Relaxed structures from a DFT study of a free-standing 1.8 nm thick (111) film of RhAl (Pm-3m); 21 atomic layers, both faces Al-terminated

They can include metastable forms, forms that only their symmetry keeps from distorting, and reference structures, such as a clean host or a free molecule. Many lattices were held, and may come from another functional.

A film (11 Al and 10 Rh atoms), relaxed in PBEsol:
21
Lattice="4.2107 0 0 2.1054 3.6466 0 0 0 32.2" pbc="T T F"
Al 2.105 1.216 7.599
Rh 4.211 2.431 8.471
Al 0 0 9.109
Rh 2.105 1.216 10.169
Al 4.211 2.431 10.945
Rh 0 0 11.836
Al 2.105 1.216 12.673
Rh 4.211 2.431 13.541
Al 0 0 14.375
Rh 2.105 1.216 15.247
Al 4.211 2.431 16.1
Rh 0 0 16.953
Al 2.105 1.216 17.825
Rh 4.211 2.431 18.659
Al 0 0 19.527
Rh 2.105 1.216 20.364
Al 4.211 2.431 21.255
Rh 0 0 22.031
Al 2.105 1.216 23.091
Rh 4.211 2.431 23.729
Al 0 0 24.601

A film (11 Al and 10 Rh atoms), relaxed in r2SCAN:
21
Lattice="4.2107 0 0 2.1054 3.6466 0 0 0 32.2" pbc="T T F"
Al 2.105 1.216 7.58
Rh 4.211 2.431 8.444
Al 0 0 9.075
Rh 2.105 1.216 10.151
Al 4.211 2.431 10.923
Rh 0 0 11.824
Al 2.105 1.216 12.659
Rh 4.211 2.431 13.534
Al 0 0 14.369
Rh 2.105 1.216 15.246
Al 4.211 2.431 16.1
Rh 0 0 16.954
Al 2.105 1.216 17.831
Rh 4.211 2.431 18.666
Al 0 0 19.541
Rh 2.105 1.216 20.376
Al 4.211 2.431 21.277
Rh 0 0 22.049
Al 2.105 1.216 23.125
Rh 4.211 2.431 23.756
Al 0 0 24.62
